Computed properties of AgAuZnGeSe4 (I-4)

AgAuZnGeSe4 was built from Ag2ZnGeSe4 (I-4; itself a constructed crystal) by replacing 50% of the Ag by Au in an ordered pattern.

Method
The geometry is from r2SCAN (our DFT code, 500 eV cutoff) under symmetry constraints. Values from the hybrid HSE06 (VASP), PBEsol (our DFT code) and the machine-learned potential PET-OMAD-S+D3(BJ) follow a separate relaxation.

Computing times, on virtual CPUs of a shared AMD EPYC server
Method | k-points | One run
r2SCAN (our DFT code) | 6×6×6 | 2 min on 1 CPU
PBEsol (our DFT code) | 6×6×6 | 73 s on 1 CPU
MS2 (GPAW) | 6×6×6 | not given
MS0 (VASP) | 6×6×6 | not given
N12-SX (VASP) | 3×3×3 | not given
HSE06 (VASP) | 3×3×3 | not given
PET-OMAD-S+D3(BJ) | n/a | under 1 s on 1 CPU
One run is the wall time to compute the 8-atom cell from scratch, at fixed geometry with those k-points, plus any analysis of its bands, orbitals and charges, which differs between methods. Semilocal runs correct the energies, forces and stresses of N12-SX (VASP) and HSE06 (VASP) for a coarse k-mesh, and a single run's time leaves them out.

The HSE06 k-mesh is coarse, which can put its gap about 0.1 eV off.

Structure
data_AgAuZnGeSe4
_symmetry_space_group_name_H-M 'I-4'
_symmetry_Int_Tables_number 82
_cell_length_a 5.964
_cell_length_b 5.964
_cell_length_c 11.085
_cell_angle_alpha 90
_cell_angle_beta 90
_cell_angle_gamma 90
loop_
_atom_site_label
_atom_site_fract_x
_atom_site_fract_y
_atom_site_fract_z
Zn1 0 0 0.5
Ge1 0 0.5 0.25
Se1 0.2213 0.2586 0.3749
Au1 0 0 0
Ag1 0.5 0 0.25

Zn has 4 Se at 2.46 Å; Ag has 4 Se at 2.66 Å; Ge has 4 Se at 2.39 Å.

Stability
At 0 K, r2SCAN finds a vibration that is very soft or unstable.

Properties
Property | r2SCAN | HSE06 | PBEsol | PET-OMAD-S+D3(BJ)
Band gap (eV) | 0.14 | 0.76 | 0.00 | n/a
Formation energy (eV/atom) | −0.324 | −0.371 | −0.233 | −0.158
Volume per atom (Å³) | 24.64 | 24.85 | 24.11 | 23.30
Harmonic-mean electron mass (m_e) | n/a | 0.079 | n/a | n/a
Harmonic-mean hole mass (m_e) | n/a | 0.21 | n/a | n/a

The r2SCAN gap is so narrow that the bands may be crossed or inverted.